Relaxed structures from a DFT study of one CO molecule in amorphous SiBCN with 8% H (modelled as Si28B24N54C8H10)

They can include metastable forms, forms that only their symmetry keeps from distorting, and reference structures, such as a clean host or a free molecule. Many lattices were held, and may come from another functional. Learned potentials proposed many of the starting structures, and made any amorphous part.

A cell of the film with one added CO (24 B, 9 C, 10 H, 54 N, 1 O and 28 Si atoms), relaxed in r2SCAN+rVV10:
126
Lattice="11.104 -0.0794 -0.009 -0.0814 11.1302 0.3757 -0.0096 0.3697 10.8631" pbc="T T T"
Si 6.001 3.82 0.312
N 5.664 5.475 0.291
N 10.96 7.174 0.251
C 2.546 7.524 0.473
N 9.146 8.934 0.549
N 3.908 10.138 0.507
N 10.841 3.297 0.747
B 8.182 7.811 0.717
N 2.327 4.767 0.778
N 11.004 10.31 1.147
H 5.529 5.819 1.249
B 2.263 6.13 1.258
Si 5.797 8.329 1.257
B 9.53 10.138 1.284
C 2.198 1.711 1.373
Si 3.976 2.24 1.385
Si 1.375 3.395 1.425
B 4.882 10.797 1.419
Si 2.993 8.996 1.592
N 9.012 0.017 1.772
Si 10.752 6.442 1.802
N 7.215 7.486 1.799
N 4.679 0.784 1.867
N 6.188 3.346 1.919
B 10.018 3.613 1.922
C 6.072 9.997 1.911
N 9.626 4.991 2.168
N 1.325 6.34 2.383
B 0.532 9.942 2.355
C 4.373 8.194 2.489
N 1.977 10.011 2.607
N 3.957 3.359 2.748
B 5.123 4.194 2.714
Si 2.142 0.531 2.832
N 9.974 7.48 2.822
Si 7.424 10.714 2.876
B 7.036 2.797 2.96
N 9.97 2.607 3.101
B 5.1 9.421 3.102
N 1.213 3.381 3.239
B 8.531 5.056 3.209
N 5.303 5.454 3.175
Si 10.09 0.101 3.263
B 0.244 2.309 3.329
B 9.64 8.766 3.357
N 0.534 0.954 3.476
N 10.71 9.67 3.476
Si 4.978 0.67 3.597
C 6.829 1.217 3.58
N 7.879 3.808 3.595
Si 7.383 7.448 3.591
Si 4.515 6.808 3.715
B 1.557 6.555 3.79
Si 2.824 2.949 3.942
C 8.199 9.064 3.881
B 9.898 6.593 3.969
N 3.255 1.21 4.069
N 8.492 6.169 4.164
N 4.957 10.087 4.399
N 2.898 6.558 4.512
N 8.993 0.101 4.618
Si 9.179 3.115 4.571
C 0.215 6.365 4.63
N 5.926 7.54 4.556
B 7.894 1.111 4.734
H 6.039 4.063 4.989
B 8.177 9.949 5.124
Si 0.699 4.577 5.164
N 2.393 3.9 5.311
Si 5.71 8.937 5.532
N 8.209 2.174 5.654
N 10.309 3.81 5.667
Si 2.941 5.435 5.85
N 6.019 3.568 5.888
H 0.836 9.176 6.142
N 7.158 9.719 6.11
B 7.395 3.186 6.303
Si 0.206 6.918 6.442
O 1.176 0.314 6.722
N 4.411 5.37 6.671
N 1.278 5.523 6.762
C 1.08 1.438 6.883
B 5.144 4.071 6.875
H 8.979 6.693 6.853
N 4.864 8.281 6.864
N 0.789 8.504 6.908
H 7.132 10.231 6.989
N 9.843 6.234 7.146
Si 9.72 4.494 7.218
N 8.056 4.003 7.356
H 4.194 8.874 7.359
Si 4.956 6.722 7.627
H 4.654 1.004 7.845
B 1.113 4.828 8.093
N 5.418 3.52 8.213
N 10.945 4.118 8.458
Si 6.855 4.477 8.541
N 6.39 6.194 8.472
Si 1.242 8.939 8.551
N 4.341 1.238 8.789
N 2.335 5.07 8.814
N 3.792 7.038 8.849
B 2.508 6.495 8.859
N 2.885 9.628 9.003
N 1.317 7.311 9.141
B 4.734 2.596 9.159
H 8.597 7.517 9.6
N -0.015 9.676 9.603
H 9.436 1.399 9.661
N 10.453 1.477 9.653
N 1.852 0.64 9.928
Si -0.029 3.175 9.915
Si 3.244 11.089 9.882
Si 3.787 8.351 9.961
N 1.667 3.04 10.076
N 7.343 3.958 10.103
Si 6.395 6.92 10.075
Si 2.869 4.269 10.201
N 8.033 7.321 10.426
N 5.473 8.39 10.412
Si 0.198 11.23 10.385
H 8.162 4.439 10.489
C 4.439 3.303 10.57
B 1.193 7.579 10.558
B 10.366 8.796 10.672
B 1.95 1.806 10.77

A cell of the film with one added CO (24 B, 9 C, 10 H, 54 N, 1 O and 28 Si atoms), relaxed in r2SCAN+rVV10:
126
Lattice="11.104 -0.0794 -0.009 -0.0814 11.1302 0.3757 -0.0096 0.3697 10.8631" pbc="T T T"
Si 5.909 3.834 0.277
N 5.568 5.488 0.253
C 2.444 7.542 0.432
N 9.046 8.949 0.516
N 3.806 10.156 0.461
N 10.753 3.328 0.715
N 2.24 4.784 0.747
B 8.081 7.825 0.679
N 10.909 10.317 1.111
H 5.422 5.832 1.21
B 2.166 6.148 1.22
Si 5.696 8.335 1.221
C 2.102 1.725 1.336
B 9.436 10.15 1.253
Si 3.881 2.254 1.352
Si 1.286 3.413 1.395
B 4.783 10.811 1.376
Si 2.894 9.013 1.551
N 8.919 0.032 1.737
N 4.583 0.796 1.828
Si 10.651 6.455 1.763
N 7.115 7.494 1.759
N 6.09 3.356 1.883
B 9.925 3.631 1.889
C 5.974 10.009 1.865
N 9.524 5.007 2.131
N 1.226 6.355 2.343
B 0.436 9.952 2.319
C 4.272 8.206 2.448
N 1.881 10.023 2.57
N 3.862 3.365 2.724
B 5.026 4.203 2.679
Si 2.044 0.542 2.795
N 9.875 7.491 2.784
Si 7.328 10.727 2.833
B 6.939 2.808 2.924
N 9.877 2.625 3.066
N 5.205 5.466 3.13
B 5 9.433 3.06
Si 9.995 0.109 3.229
N 1.121 3.393 3.211
B 8.432 5.068 3.174
B 0.148 2.321 3.295
B 9.541 8.777 3.316
N 0.437 0.965 3.439
N 10.614 9.678 3.441
C 6.732 1.228 3.542
Si 4.881 0.68 3.558
N 7.782 3.819 3.559
Si 7.285 7.459 3.55
Si 4.415 6.817 3.674
B 1.458 6.564 3.751
C 8.1 9.076 3.831
Si 2.728 2.952 3.919
B 9.799 6.604 3.931
N 3.158 1.213 4.033
N 8.393 6.182 4.129
N 4.859 10.097 4.354
Si 9.083 3.126 4.536
N 2.8 6.559 4.472
N 5.826 7.548 4.513
N 8.894 0.11 4.578
C 0.117 6.377 4.593
B 7.797 1.121 4.697
H 5.945 4.074 4.954
Si 0.602 4.586 5.124
B 8.077 9.957 5.076
N 2.29 3.898 5.295
Si 5.613 8.946 5.487
N 8.112 2.185 5.617
N 10.217 3.817 5.635
Si 2.842 5.441 5.815
N 5.924 3.581 5.854
H 0.744 9.198 6.097
N 7.059 9.726 6.057
B 7.301 3.198 6.268
Si 0.11 6.937 6.404
N 4.314 5.382 6.634
N 1.185 5.546 6.726
B 5.05 4.085 6.84
H 8.884 6.705 6.821
N 4.766 8.294 6.82
N 0.687 8.534 6.871
H 7.038 10.223 6.941
N 9.75 6.248 7.111
Si 9.628 4.505 7.182
N 7.962 4.017 7.319
H 4.102 8.892 7.318
Si 4.858 6.738 7.585
H 4.532 1.036 7.799
B 1.022 4.848 8.057
N 5.324 3.535 8.179
N 10.859 4.126 8.417
N 6.291 6.209 8.432
Si 6.762 4.492 8.505
Si 1.139 8.954 8.52
N 4.23 1.264 8.748
N 2.242 5.09 8.78
B 2.411 6.514 8.82
N 3.693 7.061 8.806
N 2.779 9.649 8.96
O 6.922 10.754 8.977
B 4.634 2.616 9.124
N 1.216 7.326 9.103
C 7.362 0.337 9.41
H 8.491 7.548 9.555
N 10.988 9.616 9.558
N 10.345 1.505 9.667
H 9.339 1.44 9.839
Si 3.138 11.112 9.837
N 1.747 0.664 9.879
Si 10.985 3.118 9.877
Si 3.686 8.371 9.921
N 1.576 3.063 10.043
Si 6.292 6.934 10.035
N 7.252 3.984 10.068
Si 2.78 4.289 10.168
Si 0.095 11.255 10.35
N 7.929 7.346 10.381
N 5.367 8.399 10.379
C 4.346 3.318 10.537
H 8.068 4.47 10.453
B 1.091 7.594 10.521
B 10.266 8.813 10.636
B 1.85 1.826 10.73
N 10.849 7.559 11.075

A cell of the film with one added CO (24 B, 9 C, 10 H, 54 N, 1 O and 28 Si atoms), relaxed in r2SCAN+rVV10:
126
Lattice="10.8707 -0.2289 -0.0519 -0.2231 10.5665 0.1916 -0.0563 0.1841 11.2328" pbc="T T T"
H 7.138 0.146 0.08
H 8.922 4.266 0.073
N 10.818 -0.004 0.351
Si 4.983 7.104 0.446
N 2.237 1.05 0.62
N 3.292 4.318 0.62
H 2.524 3.668 0.723
Si 8.48 2.132 0.798
N 9.2 3.676 0.859
B 0.851 1.214 0.971
N 6.678 7.363 0.983
N 8.705 8.893 1.064
B 9.362 10.22 1.184
Si 5.675 3 1.527
N 3.848 6.825 1.639
N 8.998 0.743 1.707
N 6.963 1.95 1.668
N 4.173 10.144 1.699
Si 3.267 0.841 1.968
N 0.589 2.121 2.037
Si 3.915 5.125 2.04
B 9.308 4.277 2.178
Si 7.085 5.962 2.213
Si 7.571 8.447 2.33
N 4.325 2.191 2.503
C 5.777 4.623 2.462
N 8.683 5.485 2.552
Si 7.626 0.828 2.755
N 6.75 9.805 2.895
B 0.479 3.166 3.025
B 0.633 1.099 3.125
Si 5.048 9.67 3.124
N 10.048 3.546 3.189
Si 3.209 7.172 3.183
H 0.903 7.518 3.33
C 2.055 0.499 3.416
N 2.805 5.405 3.361
N 1.775 8.024 3.502
C 7.356 7.197 3.623
N 4.539 8.182 3.791
N 10.481 0.899 4.079
B 8.511 6.099 4.099
N 5.201 0.228 4.197
Si 4.749 1.84 4.196
N 7.905 1.779 4.19
B 2.318 1.864 4.316
Si 9.506 2.373 4.296
C 1.485 3.16 4.287
B 2.488 4.397 4.437
Si 6.222 4.509 4.423
Si 1.585 9.412 4.482
Si 5.834 7.409 4.625
N 9.751 6.624 4.848
N 5.217 5.842 4.881
N 7.821 4.99 4.976
H 10.396 5.84 4.978
N -0.038 9.487 5.136
B 0.108 0.33 5.262
N 3.394 1.779 5.289
C 5.763 2.898 5.283
H 5.053 10.328 5.297
B 7.099 2.023 5.405
N 3.268 4.507 5.62
B 0.659 2.564 5.678
B 4.035 5.759 5.666
N 10.171 2.834 5.837
Si 10.172 7.91 5.918
N 2.537 9.391 5.924
N 6.088 8.07 6.25
Si 2.841 0.471 6.286
C 0.979 1.123 6.394
B 7.942 5.142 6.447
Si 4.303 3.465 6.503
N 7.755 1.452 6.576
B 7.485 7.703 6.599
N 8.651 8.564 6.703
C 3.694 6.772 6.759
N 0.679 7.568 6.954
Si 2.386 8.018 7.016
Si 9.098 2.54 7.109
B 5.033 7.512 7.071
N 7.641 6.383 7.204
N 8.127 3.963 7.312
N 5.224 4.687 7.447
H 0.513 6.668 7.412
N 3.943 0.229 7.599
B 7.208 1.144 7.873
N 3.546 2.784 7.943
Si 0.347 0.753 8.149
B 4.284 5.739 8.082
Si 6.614 3.981 8.159
Si 8.587 9.259 8.315
Si 4.561 1.528 8.549
N 9.931 1.733 8.48
N 5.187 7.152 8.545
N 8 0.156 8.61
C 6.278 2.164 8.632
N 2.939 8.608 8.626
N 10.196 9.61 8.695
B 2.748 10.069 8.688
Si 6.973 6.666 8.801
B 2.941 3.69 8.919
H -0.031 9.062 8.881
N 1.827 0.312 9.053
N 3.389 5.057 9.207
B 8.771 1.241 9.289
B 4.157 8.114 9.258
N 6.956 5.1 9.513
N 7.785 8.08 9.471
N 2.041 2.98 9.787
N 4.183 0.897 10.143
B 6.719 2.436 10.116
Si 2.501 1.364 10.217
N 8.079 1.984 10.376
H 1.506 3.525 10.455
B 5.994 4.78 10.538
B 3.731 5.102 10.622
N 4.44 8.54 10.612
N 5.915 3.401 10.991
N 5.022 5.775 10.952
Si 7.429 8.715 11.065
C 0.688 7.645 11.216
N 6.364 10.077 11.17
O 0.602 6.516 11.317
Si 4.665 10.166 11.259
H 0.115 10.264 11.25

A cell of the film with one added CO (24 B, 9 C, 10 H, 54 N, 1 O and 28 Si atoms), relaxed in r2SCAN+rVV10:
126
Lattice="10.8707 -0.2289 -0.0519 -0.2231 10.5665 0.1916 -0.0563 0.1841 11.2328" pbc="T T T"
H 7.122 0.124 0.065
H 8.914 4.242 0.051
N 10.798 -0.017 0.323
Si 4.971 7.083 0.425
N 2.221 1.022 0.599
N 3.276 4.302 0.6
H 2.51 3.648 0.701
Si 8.465 2.109 0.779
N 9.182 3.653 0.84
B 0.836 1.195 0.949
N 6.666 7.341 0.962
N 8.691 8.874 1.042
B 9.346 10.2 1.162
Si 5.662 2.977 1.506
N 6.947 1.925 1.647
N 3.839 6.804 1.621
N 8.985 0.722 1.689
N 4.161 10.123 1.679
Si 3.253 0.819 1.947
N 0.576 2.1 2.016
Si 3.903 5.104 2.021
B 9.294 4.255 2.158
Si 7.073 5.94 2.192
Si 7.558 8.426 2.309
C 5.765 4.6 2.441
N 4.31 2.171 2.481
N 8.673 5.465 2.531
Si 7.612 0.805 2.736
N 6.737 9.782 2.876
B 0.465 3.145 3.005
B 0.62 1.078 3.104
Si 5.035 9.649 3.104
N 10.034 3.524 3.169
Si 3.198 7.152 3.163
N 2.791 5.385 3.34
H 0.892 7.512 3.284
C 2.042 0.479 3.395
N 1.765 8.006 3.481
C 7.344 7.176 3.602
N 4.526 8.162 3.772
N 10.468 0.878 4.059
B 8.499 6.078 4.079
N 5.189 0.209 4.175
Si 4.735 1.82 4.175
N 7.891 1.758 4.17
B 2.304 1.844 4.295
Si 9.492 2.351 4.276
C 1.471 3.14 4.267
B 2.475 4.376 4.416
Si 6.209 4.488 4.403
Si 1.573 9.392 4.462
Si 5.822 7.388 4.605
N 9.738 6.602 4.829
N 5.204 5.821 4.86
N 7.809 4.969 4.956
H 10.387 5.821 4.952
N -0.051 9.466 5.115
B 0.095 0.309 5.241
N 3.38 1.76 5.268
C 5.75 2.878 5.263
H 5.043 10.31 5.276
B 7.085 2.002 5.386
N 3.254 4.487 5.6
B 4.022 5.739 5.645
B 0.645 2.543 5.658
N 10.157 2.812 5.817
Si 10.161 7.889 5.897
N 2.524 9.371 5.903
N 6.076 8.049 6.23
Si 2.828 0.451 6.264
C 0.966 1.102 6.373
B 7.929 5.121 6.427
Si 4.289 3.445 6.483
N 7.741 1.431 6.557
B 7.473 7.681 6.578
C 3.681 6.752 6.739
N 8.639 8.542 6.682
N 0.667 7.548 6.933
Si 2.375 7.999 6.996
Si 9.085 2.518 7.089
B 5.021 7.491 7.051
N 7.629 6.361 7.185
N 8.114 3.941 7.292
N 5.21 4.666 7.427
H 0.503 6.645 7.387
N 3.929 0.212 7.577
B 7.194 1.122 7.853
N 3.532 2.765 7.924
Si 0.334 0.731 8.127
Si 6.601 3.96 8.138
B 4.271 5.719 8.062
Si 8.574 9.237 8.294
Si 4.547 1.509 8.529
N 9.918 1.711 8.46
N 5.175 7.13 8.524
N 7.987 0.134 8.59
C 6.265 2.143 8.612
N 2.93 8.59 8.604
N 10.184 9.587 8.674
B 2.737 10.05 8.667
Si 6.96 6.644 8.78
H -0.044 9.036 8.848
B 2.926 3.672 8.9
N 1.813 0.29 9.033
N 3.374 5.039 9.187
B 4.144 8.093 9.237
B 8.758 1.219 9.269
N 6.942 5.079 9.493
N 7.772 8.059 9.45
N 2.028 2.96 9.77
N 4.168 0.874 10.122
B 6.706 2.414 10.096
Si 2.487 1.343 10.196
N 8.065 1.962 10.356
H 1.486 3.506 10.432
B 5.98 4.759 10.518
B 3.717 5.083 10.602
N 4.427 8.518 10.592
N 5.009 5.754 10.932
N 5.901 3.38 10.971
Si 7.416 8.694 11.044
N 6.349 10.056 11.149
C 0.603 6.619 11.181
O 0.773 7.742 11.212
Si 4.651 10.144 11.239
H 0.092 10.258 11.212

A cell of the film with one added CO (24 B, 9 C, 10 H, 54 N, 1 O and 28 Si atoms), relaxed in r2SCAN+rVV10:
126
Lattice="10.8707 -0.2289 -0.0519 -0.2231 10.5665 0.1916 -0.0563 0.1841 11.2328" pbc="T T T"
H 7.137 0.131 0.148
H 8.897 4.253 0.142
N 10.808 -0.003 0.397
O 0.726 6.578 0.503
Si 4.987 7.088 0.508
N 2.235 1.027 0.68
N 3.291 4.305 0.684
H 2.535 3.64 0.787
Si 8.482 2.118 0.862
N 9.203 3.664 0.919
B 0.85 1.202 1.029
N 6.682 7.347 1.044
N 8.706 8.881 1.122
B 9.359 10.209 1.241
Si 5.677 2.984 1.59
N 6.966 1.936 1.731
N 3.858 6.807 1.704
N 9.001 0.729 1.772
N 4.175 10.128 1.761
Si 3.268 0.823 2.03
N 0.592 2.107 2.097
Si 3.917 5.109 2.105
B 9.308 4.262 2.241
Si 7.085 5.947 2.277
Si 7.574 8.432 2.391
C 5.779 4.606 2.525
N 4.326 2.175 2.564
N 8.681 5.468 2.616
Si 7.627 0.812 2.819
N 6.751 9.789 2.956
B 0.48 3.151 3.088
B 0.636 1.084 3.186
Si 3.21 7.157 3.242
Si 5.049 9.653 3.186
N 10.047 3.528 3.25
H 0.91 7.53 3.325
N 2.807 5.39 3.424
C 2.056 0.484 3.477
N 1.78 8.014 3.555
C 7.357 7.182 3.686
N 4.54 8.167 3.855
N 10.484 0.884 4.139
B 8.512 6.083 4.164
N 5.204 0.212 4.258
Si 4.75 1.824 4.258
N 7.907 1.761 4.255
C 1.485 3.144 4.349
B 2.319 1.849 4.377
Si 9.506 2.356 4.359
B 2.489 4.383 4.499
Si 6.223 4.493 4.487
Si 1.585 9.395 4.541
Si 5.835 7.393 4.688
N 5.219 5.825 4.944
N 9.748 6.606 4.915
N 7.822 4.973 5.039
H 10.397 5.825 5.043
N -0.039 9.47 5.191
B 0.109 0.312 5.321
C 5.764 2.881 5.346
N 3.394 1.762 5.35
H 5.056 10.313 5.358
B 7.1 2.006 5.469
B 0.66 2.546 5.741
N 3.27 4.49 5.683
B 4.036 5.743 5.728
N 10.172 2.816 5.9
Si 10.173 7.895 5.979
N 2.538 9.372 5.982
Si 2.842 0.452 6.344
N 6.089 8.055 6.313
C 0.98 1.103 6.455
B 7.944 5.126 6.51
N 7.756 1.435 6.641
Si 4.304 3.449 6.566
B 7.486 7.687 6.661
C 3.694 6.756 6.821
N 8.652 8.549 6.765
N 0.675 7.566 7.027
B 5.033 7.496 7.133
Si 2.385 8.002 7.078
Si 9.1 2.523 7.172
N 7.642 6.366 7.267
N 8.129 3.946 7.375
N 5.224 4.67 7.512
H 0.491 6.702 7.543
N 3.943 0.213 7.659
B 7.21 1.128 7.937
N 3.547 2.768 8.006
B 4.284 5.723 8.145
Si 0.347 0.732 8.209
Si 6.616 3.964 8.222
Si 8.585 9.243 8.377
N 9.934 1.715 8.544
Si 4.562 1.511 8.61
N 5.188 7.134 8.607
N 8.003 0.14 8.675
C 6.279 2.147 8.695
N 2.942 8.592 8.689
B 2.75 10.051 8.748
N 10.196 9.587 8.761
Si 6.974 6.649 8.863
H -0.036 9.025 8.89
B 2.943 3.673 8.982
N 1.827 0.291 9.116
N 3.388 5.041 9.271
B 4.16 8.097 9.32
B 8.774 1.225 9.353
N 7.78 8.067 9.532
N 6.959 5.083 9.577
N 2.045 2.961 9.851
N 4.183 0.878 10.204
B 6.72 2.42 10.179
Si 2.503 1.344 10.278
N 8.081 1.97 10.439
H 1.511 3.502 10.522
B 5.995 4.764 10.6
B 3.732 5.086 10.685
C 0.306 6.744 10.66
N 4.445 8.524 10.674
N 5.024 5.759 11.013
N 5.916 3.385 11.054
Si 7.429 8.7 11.125
N 6.365 10.063 11.232
Si 4.667 10.149 11.321
H 0.095 10.284 11.269

A cell of the film with one added CO (24 B, 9 C, 10 H, 54 N, 1 O and 28 Si atoms), relaxed in r2SCAN+rVV10:
126
Lattice="10.8707 -0.2289 -0.0519 -0.2231 10.5665 0.1916 -0.0563 0.1841 11.2328" pbc="T T T"
H 7.14 0.139 0.118
H 8.906 4.287 0.077
N 10.819 -0.012 0.323
Si 5.003 7.1 0.408
N 2.245 1.032 0.591
N 3.309 4.306 0.592
H 2.55 3.646 0.706
Si 8.492 2.143 0.791
B 0.86 1.2 0.94
N 9.194 3.697 0.859
N 6.692 7.351 0.956
N 8.715 8.886 1.052
B 9.366 10.215 1.165
Si 5.682 2.987 1.511
N 3.876 6.817 1.599
N 9.005 0.739 1.686
N 6.973 1.945 1.655
N 4.185 10.136 1.673
Si 3.276 0.826 1.94
N 0.593 2.108 2.001
Si 3.954 5.117 2
B 9.308 4.282 2.186
Si 7.093 5.95 2.194
Si 7.573 8.436 2.309
C 5.796 4.609 2.438
N 4.333 2.176 2.482
N 8.687 5.489 2.576
Si 7.631 0.816 2.736
N 6.756 9.795 2.869
B 0.487 3.143 2.998
H 0.975 7.654 3.011
B 0.643 1.087 3.091
Si 3.238 7.165 3.133
Si 5.055 9.661 3.099
N 10.042 3.505 3.166
N 2.879 5.381 3.325
C 2.058 0.48 3.379
N 1.83 8.088 3.368
C 7.324 7.193 3.594
N 4.541 8.177 3.769
N 10.492 0.884 4.048
C 0.45 5.931 4.088
B 8.437 6.12 4.126
N 5.221 0.216 4.173
N 7.913 1.749 4.181
Si 4.753 1.822 4.179
C 1.513 3.122 4.244
B 2.328 1.83 4.27
Si 9.511 2.341 4.279
B 2.513 4.375 4.413
Si 6.202 4.496 4.403
Si 1.595 9.397 4.435
Si 5.823 7.404 4.609
N 5.215 5.838 4.867
N 7.783 4.992 4.979
N 9.57 6.66 5.022
O 0.912 5.591 5.099
N -0.044 9.468 5.082
B 0.118 0.316 5.225
N 3.394 1.74 5.253
C 5.773 2.876 5.267
H 5.074 10.315 5.272
B 7.108 2.007 5.391
B 0.673 2.546 5.645
N 3.315 4.462 5.586
B 4.031 5.738 5.644
H 9.863 5.846 5.562
N 10.181 2.818 5.812
N 2.531 9.361 5.887
Si 10.131 7.995 5.971
N 6.075 8.067 6.231
Si 2.844 0.445 6.252
C 0.979 1.097 6.366
B 7.899 5.147 6.449
Si 4.335 3.454 6.49
N 7.767 1.455 6.57
B 7.473 7.725 6.598
C 3.672 6.752 6.739
N 8.616 8.624 6.735
B 5.017 7.501 7.047
N 0.624 7.66 7.025
Si 2.365 8.012 7.009
Si 9.109 2.545 7.091
N 7.639 6.401 7.204
N 8.132 3.968 7.302
N 5.24 4.682 7.434
H 0.436 6.796 7.54
N 3.947 0.216 7.569
B 7.218 1.156 7.867
N 3.559 2.772 7.918
Si 0.348 0.75 8.132
B 4.283 5.728 8.061
Si 6.623 3.978 8.157
Si 8.571 9.285 8.344
Si 4.568 1.515 8.522
N 9.944 1.746 8.465
N 5.179 7.142 8.52
N 8.005 0.18 8.621
C 6.283 2.164 8.623
N 2.941 8.603 8.608
N 10.185 9.622 8.721
B 2.753 10.063 8.664
Si 6.965 6.67 8.794
B 2.951 3.678 8.892
H -0.045 9.065 8.86
N 1.832 0.305 9.027
N 3.394 5.045 9.181
B 4.161 8.109 9.231
B 8.786 1.263 9.285
N 6.968 5.101 9.505
N 7.77 8.089 9.466
N 2.052 2.968 9.763
N 4.19 0.882 10.114
B 6.727 2.435 10.107
Si 2.511 1.354 10.19
N 8.095 2.008 10.366
H 1.524 3.514 10.434
B 6.002 4.773 10.524
B 3.738 5.092 10.594
N 4.466 8.54 10.578
N 5.029 5.767 10.923
N 5.921 3.395 10.978
Si 7.434 8.715 11.058
N 6.377 10.082 11.165
Si 4.678 10.161 11.236
H 0.104 10.266 11.204

A cell of the film with one added CO (24 B, 9 C, 10 H, 54 N, 1 O and 28 Si atoms), relaxed in r2SCAN+rVV10:
126
Lattice="10.9012 0.1096 -0.1954 0.1128 10.5023 0.195 -0.1975 0.1943 11.1791" pbc="T T T"
N 1.05 0.577 0
B 2.424 1.238 0.046
Si 7.828 2.061 0.108
N 7.612 3.764 0.101
N 5.04 3.921 0.122
B 7.399 7.069 0.091
H 8.489 4.269 0.225
N 0.299 7.451 0.247
Si 3.374 3.785 0.49
N 10.824 3.094 0.695
B 9.883 7.255 0.651
B 1.657 7.611 0.799
Si 9.98 1.527 0.932
Si 3.517 9.652 0.899
N 2.731 2.302 1.001
Si 6.364 4.51 1.108
N 7.074 6.061 1.066
B 6.138 8.659 1.183
N 5.207 9.758 1.164
B 1.113 10.516 1.571
N 8.489 1.85 1.75
N 3.174 4.896 1.708
N 10.631 0.197 1.813
B 1.903 5.516 1.914
N 9.575 6.846 2.034
N 1.986 6.985 2.037
B 0.363 3.446 2.183
N 0.711 4.865 2.283
C 2.515 10.382 2.321
Si 7.874 6.8 2.389
N 6.93 8.273 2.35
Si 2.373 1.88 2.595
C 5.708 4.312 2.968
Si 10.728 6.047 3.148
H 6.923 8.956 3.104
B 8.402 1.963 3.165
Si 3.885 4.48 3.164
Si 10.673 0.816 3.418
C 0.616 2.362 3.364
N 3.452 2.764 3.583
Si 2.344 7.092 3.697
N 7.723 5.849 3.774
N 9.02 0.906 4.031
N 7.78 3.024 4.006
B 6.358 5.34 4.004
Si 2.861 9.982 4.063
Si 6.053 2.732 4.212
N 3.101 5.62 4.245
N 0.701 7.176 4.21
N 3.29 8.37 4.281
Si 8.529 4.467 4.463
C 10.308 4.721 4.519
N 1.204 10.395 4.643
N 6.415 0.951 4.738
N 3.843 0.359 4.937
B 7.953 0.496 4.987
B 3.415 2.997 5.03
H 4.008 8.135 4.961
Si 0.561 3.115 5.122
H 9.397 7.039 5.059
B 5.271 0.23 5.385
N 5.952 5.545 5.361
N 4.819 3.331 5.455
B 0.702 9.637 5.604
N 2.196 3.534 5.688
B 0.532 7.278 5.688
H 3.289 0.254 5.806
Si 2.593 5.238 5.904
N 9.996 6.871 5.882
B 4.963 4.688 5.973
B 9.914 5.346 5.992
N 8.289 4.907 6.23
N 1.625 6.575 6.386
N 0.027 2.029 6.549
Si 7.071 6.191 6.55
N 7.659 7.81 6.477
C 8.542 10.273 6.529
C 0.248 8.811 6.595
Si 9.396 8.312 6.84
N 5.545 9.928 6.813
N 4.015 5.301 6.878
Si 9.594 1.093 7.019
B 8.888 3.863 7.168
Si 7.138 9.313 7.246
C 10.318 4.448 7.255
H 7.506 2.264 7.392
N 8.501 2.49 7.388
H 2.494 0.769 7.829
B 0.072 2.949 7.757
B 1.585 6.62 7.789
N 2.712 10.256 7.935
C 5.246 2.522 8.118
N 6.242 5.933 8.065
Si 1.095 9.466 8.126
Si 4.368 9.652 8.112
Si 4.554 6.307 8.179
N 1.602 5.279 8.348
N 4.168 7.996 8.414
O 4.157 2.597 8.453
B 0.163 5.017 8.536
N 10.735 10.731 8.488
N 9.555 7.872 8.575
H 6.816 6.213 8.859
C 1.397 7.754 8.856
N 7.31 8.838 8.943
N 0.169 2.662 9.229
B 2.434 5.129 9.481
B 8.478 8.147 9.455
N 5.283 10.103 9.512
N 3.612 5.98 9.608
Si 10.588 1.228 9.683
N 10.556 5.47 9.677
Si 3.019 7.648 9.73
Si -0.07 7.123 9.778
B 6.237 9.055 9.839
H 5.048 4.319 10.325
Si 0.3 3.886 10.547
N 2.007 4.275 10.509
N 9.067 1.456 10.573
Si 4.96 0.497 10.732
N 3.271 0.693 10.686
N 6.083 1.721 10.932
N 8.55 7.596 10.855
N 6.177 8.25 11.041
H 5.514 2.597 11.087
N 2.641 8.446 11.265
